Relaxed point defects in OsSbAs (Pmn21)

Each is one defect in a periodic cell, named by the atoms that it adds and removes. Nearby atoms may have rearranged, and its site needn't be the most stable one. Unless it was free, the lattice is the bulk crystal's, which may come from another functional.

As in place of one Os atom (As17Os15Sb16, charge +2, atomic moments summing to 0.7 μB), relaxed in r2SCAN+rVV10:
48
Lattice="6.2627 -5.6818 -6.4511 6.2627 5.6818 -6.4511 6.2627 -5.6818 6.4511" pbc="T T T"
Sb 12.511 -0.444 -10.532
As 9.391 -2.433 -8.783
As 12.497 -2.432 -8.762
Sb 10.932 0.457 -7.324
Sb 7.756 0.602 -7.307
Os 9.332 -1.482 -6.502
Os 12.478 -1.526 -6.466
As 6.745 -1.888 -6.403
As 8.128 -3.528 -5.502
As 10.939 -3.216 -5.539
As 14.037 -3.212 -5.539
As 7.804 2.519 -5.483
Sb 9.407 -6.179 -4.053
Sb 12.511 -6.066 -4.131
Sb 15.646 -6.118 -4.092
Sb 12.501 -0.453 -4.092
Sb 9.365 -0.439 -4.104
Sb 6.27 -0.444 -3.914
Os 4.697 -4.097 -3.28
Os 7.855 -4.176 -3.195
Os 10.938 -4.138 -3.234
Os 14.068 -4.116 -3.25
Os 4.685 1.55 -3.245
Os 7.816 1.571 -3.225
As 12.537 -8.157 -2.507
As 9.383 -8.134 -2.274
As 6.291 -2.508 -2.261
As 3.131 -2.432 -2.334
As 9.386 -2.44 -2.312
As 12.485 -2.443 -2.315
Sb 10.995 -5.243 -0.856
Sb 1.581 0.358 -0.937
Sb 4.687 0.456 -0.857
Sb 7.821 0.465 -0.851
Sb 10.963 0.468 -0.851
Sb 7.808 -5.223 -0.835
Os 9.305 -7.203 -0.013
Os 3.134 -1.569 -0.015
Os 6.252 -1.546 -0.013
Os 9.38 -1.511 -0.015
Os 12.507 -1.526 -0.009
As 10.788 -8.873 0.928
As 4.687 -3.243 0.908
As 7.831 -3.222 0.906
As 10.937 -3.23 0.885
Sb 9.396 -6.126 2.334
Os 4.682 -4.145 3.222
Os 7.838 -4.145 3.199

As in place of one Os atom (As17Os15Sb16, charge +4, atomic moments summing to 0.7 μB), relaxed in r2SCAN+rVV10:
48
Lattice="6.2627 -5.6818 -6.4511 6.2627 5.6818 -6.4511 6.2627 -5.6818 6.4511" pbc="T T T"
Sb 12.535 -0.445 -10.546
As 12.542 -2.433 -8.769
As 9.412 -2.454 -8.721
Sb 7.86 0.43 -7.321
Sb 10.98 0.463 -7.293
Os 9.479 -1.525 -6.47
Os 12.553 -1.538 -6.467
As 7.83 2.459 -5.563
As 8.017 -3.206 -5.522
As 11.004 -3.224 -5.537
As 14.084 -3.219 -5.538
Sb 12.53 -6.039 -4.171
Sb 15.644 -6.185 -4.061
Sb 9.394 -6.14 -4.09
Sb 12.543 -0.455 -4.089
Sb 9.399 -0.443 -4.126
Sb 6.254 -0.432 -3.853
Os 7.828 -4.103 -3.292
Os 7.833 1.55 -3.27
Os 4.676 -4.156 -3.223
Os 14.103 -4.151 -3.237
Os 10.967 -4.127 -3.25
Os 4.706 1.562 -3.244
As 12.517 -8.151 -2.562
As 9.386 -2.423 -2.351
As 9.381 -8.122 -2.321
As 12.553 -2.451 -2.319
As 3.128 -2.439 -2.319
As 6.241 -2.556 -2.241
Sb 7.813 -5.231 -0.88
Sb 10.893 -5.039 -0.86
Sb 10.95 0.372 -0.925
Sb 1.56 0.46 -0.852
Sb 4.686 0.459 -0.855
Sb 7.846 0.459 -0.863
As 12.04 -7.42 -0.017
Os 9.433 -7.184 -0.045
Os 9.387 -1.577 -0.026
Os 3.133 -1.536 -0.021
Os 6.268 -1.541 -0.032
Os 12.537 -1.534 -0.021
As 4.686 -3.219 0.907
As 7.832 -3.244 0.902
As 10.658 -9.159 0.956
As 10.989 -3.14 0.985
Sb 9.402 -6.128 2.346
Os 4.69 -4.135 3.211
Os 7.839 -4.131 3.228

As in place of one Os atom (As17Os15Sb16, charge -4, atomic moments summing to 0.9 μB), loosely relaxed in r2SCAN+rVV10:
48
Lattice="6.2627 -5.6818 -6.4511 6.2627 5.6818 -6.4511 6.2627 -5.6818 6.4511" pbc="T T T"
Sb 12.559 -0.422 -10.566
As 9.441 -2.406 -8.771
As 12.535 -2.404 -8.777
Sb 7.726 0.432 -7.286
Sb 10.96 0.484 -7.311
Os 9.528 -1.493 -6.484
Os 12.529 -1.469 -6.468
Os 6.521 4.199 -6.47
As 6.214 -2.074 -6.4
As 8.048 -3.292 -5.55
As 11.001 -3.192 -5.539
As 14.053 -3.196 -5.535
As 7.877 2.437 -5.547
Sb 9.428 -6.106 -4.078
Sb 15.609 -6.127 -4.107
Sb 9.341 -0.476 -4.109
Sb 12.536 -0.375 -4.074
Sb 12.503 -6.124 -4.038
Sb 6.254 -0.455 -3.995
Os 4.673 -4.17 -3.241
Os 7.844 -4.141 -3.232
Os 10.968 -4.092 -3.208
Os 14.082 -4.131 -3.226
Os 10.789 1.479 -3.231
Os 4.737 1.593 -3.244
Os 7.801 1.561 -3.229
As 12.513 -8.332 -2.479
As 9.366 -8.113 -2.31
As 3.149 -2.453 -2.316
As 6.243 -2.473 -2.274
As 9.342 -2.426 -2.285
As 12.577 -2.399 -2.302
Sb 7.827 -5.203 -0.867
Sb 10.919 0.268 -0.858
Sb 1.661 0.469 -0.895
Sb 4.733 0.465 -0.868
Sb 7.757 0.488 -0.852
Sb 11.046 -5.142 -0.802
Os 9.28 -7.182 -0.033
Os 6.215 -1.574 0.044
Os 3.19 -1.523 -0.01
Os 9.122 -1.507 -0.017
As 10.716 -9.07 0.868
As 4.663 -3.252 0.944
As 7.811 -3.274 0.92
As 10.962 -3.019 0.853
Sb 9.456 -6.129 2.327
Os 8.004 -4.158 3.198

Sb in place of one As atom (As37Os38Sb39, charge -2), relaxed in r2SCAN+rVV10:
114
Lattice="3.1313 11.3636 6.4511 12.5254 0 6.4511 0 5.6818 -12.9023" pbc="T T T"
Os 1.873 7.169 -9.707
Os 4.787 7.227 -9.68
As 3.206 8.933 -8.751
Sb 1.616 6.133 -7.332
Sb 4.723 6.129 -7.308
Sb 7.835 6.131 -7.299
Sb 4.7 11.839 -7.291
Os 3.146 4.131 -6.451
Os 6.263 9.842 -6.456
Os 3.148 9.844 -6.446
Os 3.134 15.536 -6.45
As 1.578 8.142 -5.53
As 4.694 8.146 -5.532
As 7.805 8.149 -5.525
As 10.903 8.118 -5.513
As 4.688 13.85 -5.516
Sb 3.128 5.225 -4.078
Sb 6.244 5.222 -4.081
Sb 9.325 5.171 -4.089
Sb 12.525 5.393 -4.057
Sb 3.127 10.926 -4.071
Sb 6.249 10.923 -4.077
Sb 9.387 10.91 -4.079
Sb 12.532 10.928 -4.111
Sb 6.326 16.535 -4.085
Os 10.656 7.168 -3.261
Os 1.561 7.219 -3.229
Os 4.667 7.226 -3.233
Os 7.739 7.227 -3.232
Os 4.691 12.922 -3.226
Os 7.834 12.895 -3.231
Os 10.968 12.897 -3.238
As 3.134 14.653 -2.35
As 3.133 3.221 -2.301
As 6.256 3.22 -2.302
As 9.377 3.212 -2.296
Sb 12.529 8.769 -2.344
As 3.123 8.912 -2.303
As 6.234 8.917 -2.306
As 9.325 8.928 -2.304
As 6.281 14.576 -2.296
As 9.407 14.575 -2.305
As 12.534 14.577 -2.307
Sb 1.563 6.121 -0.851
Sb 4.694 6.14 -0.854
Sb 7.806 6.133 -0.862
Sb 10.916 6.134 -0.885
Sb 4.688 11.833 -0.851
Sb 10.969 11.802 -0.856
Sb 7.826 11.822 -0.849
Sb 14.095 11.82 -0.842
Os 6.264 4.143 -0.005
Os 9.377 4.136 -0.001
Os 3.151 4.153 -0.01
Os 12.524 4.171 -0.026
Os 3.127 9.827 -0.003
Os 6.247 9.838 -0.006
Os 9.376 9.837 0.002
Os 9.393 15.491 -0.008
Os 12.51 15.483 -0.013
Os 12.528 9.836 0.051
As 1.624 2.437 0.943
As 4.719 2.461 0.93
As 7.829 2.457 0.928
As 10.965 2.476 0.917
As 4.694 8.147 0.923
As 7.818 8.145 0.912
As 10.949 8.141 0.918
As 4.688 13.838 0.918
As 7.829 13.815 0.928
As 10.952 13.801 0.916
As 14.1 13.841 0.931
Sb 3.146 5.237 2.375
Sb 6.268 5.233 2.375
Sb 9.394 5.231 2.37
Sb 12.526 5.234 2.362
Sb 3.129 10.907 2.382
Sb 6.259 10.914 2.373
Sb 9.39 10.907 2.378
Sb 12.527 10.921 2.397
Os 7.857 1.54 3.223
Os 10.969 1.542 3.216
Os 4.707 7.232 3.22
Os 7.831 7.227 3.213
Os 10.96 7.22 3.219
Os 4.696 12.904 3.217
Os 7.825 12.896 3.227
Os 10.943 12.892 3.228
Os 14.096 12.922 3.229
As 9.401 3.226 4.146
As 12.528 3.216 4.149
As 6.268 8.908 4.142
As 9.399 8.903 4.148
As 6.29 3.231 4.152
As 3.137 8.909 4.165
As 12.528 8.903 4.153
Sb 10.952 0.453 5.6
Sb 7.832 6.141 5.594
Sb 10.969 6.119 5.597
Sb 4.712 11.819 5.602
Sb 7.836 11.812 5.606
Sb 10.963 11.814 5.603
Sb 14.097 11.829 5.601
Os 12.53 4.117 6.447
Os 9.381 4.154 6.437
Os 6.282 9.806 6.438
Os 9.41 9.813 6.444
Os 12.533 9.825 6.448
As 7.838 8.131 7.37
As 10.969 8.133 7.37
As 14.094 8.139 7.373
Sb 9.41 10.9 8.828
Sb 12.528 10.907 8.829
Os 14.101 7.224 9.67

Sb in place of one As atom (As37Os38Sb39, charge -1, atomic moments summing to 0.9 μB), relaxed in r2SCAN+rVV10:
114
Lattice="3.1313 11.3636 6.4511 12.5254 0 6.4511 0 5.6818 -12.9023" pbc="T T T"
Os 1.732 7.164 -9.71
Os 4.742 7.22 -9.679
As 3.169 8.91 -8.754
Sb 1.594 6.128 -7.316
Sb 4.71 6.135 -7.297
Sb 7.833 6.136 -7.291
Sb 4.699 11.828 -7.298
Os 6.262 9.838 -6.453
Os 3.135 15.517 -6.453
Os 3.138 4.137 -6.449
Os 3.136 9.837 -6.449
As 1.569 8.148 -5.528
As 4.694 8.149 -5.528
As 7.815 8.149 -5.522
As 10.933 8.128 -5.527
As 4.694 13.832 -5.522
Sb 3.129 5.224 -4.072
Sb 6.248 5.222 -4.075
Sb 9.35 5.187 -4.083
Sb 12.525 5.28 -4.072
Sb 3.13 10.916 -4.071
Sb 6.256 10.913 -4.069
Sb 9.39 10.911 -4.07
Sb 12.527 10.971 -4.137
Sb 6.302 16.55 -4.084
Os 10.795 7.162 -3.26
Os 1.564 7.22 -3.233
Os 4.684 7.223 -3.233
Os 7.782 7.218 -3.23
Os 4.694 12.909 -3.226
Os 7.831 12.899 -3.23
Os 10.958 12.911 -3.232
As 3.133 3.22 -2.297
As 6.257 3.222 -2.295
As 9.386 3.215 -2.29
As 3.129 8.905 -2.302
As 6.25 8.906 -2.301
As 9.359 8.907 -2.304
Sb 12.527 8.878 -2.318
As 3.136 14.614 -2.318
As 6.271 14.578 -2.294
As 9.396 14.586 -2.301
As 12.529 14.586 -2.306
Sb 1.569 6.13 -0.857
Sb 4.697 6.138 -0.852
Sb 7.819 6.134 -0.852
Sb 10.94 6.129 -0.866
Sb 4.695 11.825 -0.846
Sb 7.83 11.821 -0.847
Sb 10.962 11.825 -0.844
Sb 14.096 11.832 -0.84
Os 3.139 4.148 -0.003
Os 6.264 4.146 0
Os 9.388 4.14 0.005
Os 12.527 4.155 -0.011
Os 3.13 9.827 -0.005
Os 6.256 9.832 -0.004
Os 9.389 9.832 0.001
Os 9.392 15.502 -0.004
Os 12.517 15.492 -0.011
Os 12.526 9.863 0.065
As 1.594 2.447 0.925
As 4.709 2.462 0.932
As 7.828 2.461 0.933
As 10.964 2.467 0.927
As 4.697 8.145 0.922
As 7.825 8.146 0.918
As 10.957 8.147 0.923
As 4.694 13.829 0.925
As 7.828 13.82 0.929
As 10.952 13.818 0.927
As 14.096 13.834 0.932
Sb 3.136 5.234 2.381
Sb 6.264 5.226 2.384
Sb 9.394 5.224 2.383
Sb 12.526 5.229 2.372
Sb 3.131 10.91 2.376
Sb 6.262 10.913 2.373
Sb 9.392 10.909 2.377
Sb 12.526 10.92 2.42
Os 7.84 1.539 3.228
Os 10.966 1.538 3.222
Os 4.703 7.226 3.219
Os 7.832 7.222 3.214
Os 10.959 7.22 3.217
Os 4.699 12.901 3.222
Os 7.826 12.899 3.229
Os 10.948 12.901 3.233
Os 14.098 12.914 3.232
As 12.528 3.216 4.147
As 6.268 8.903 4.142
As 9.397 8.902 4.148
As 6.275 3.223 4.157
As 9.398 3.219 4.156
As 3.14 8.911 4.155
As 12.527 8.897 4.161
Sb 10.959 0.451 5.604
Sb 7.833 6.137 5.595
Sb 10.963 6.129 5.594
Sb 4.705 11.815 5.603
Sb 7.83 11.817 5.61
Sb 10.96 11.819 5.611
Sb 14.094 11.825 5.608
Os 9.392 4.149 6.447
Os 12.529 4.132 6.437
Os 6.272 9.811 6.437
Os 9.4 9.819 6.443
Os 12.527 9.824 6.45
As 7.833 8.133 7.371
As 10.959 8.141 7.372
As 14.094 8.144 7.372
Sb 9.403 10.906 8.825
Sb 12.526 10.911 8.827
Os 14.1 7.235 9.671
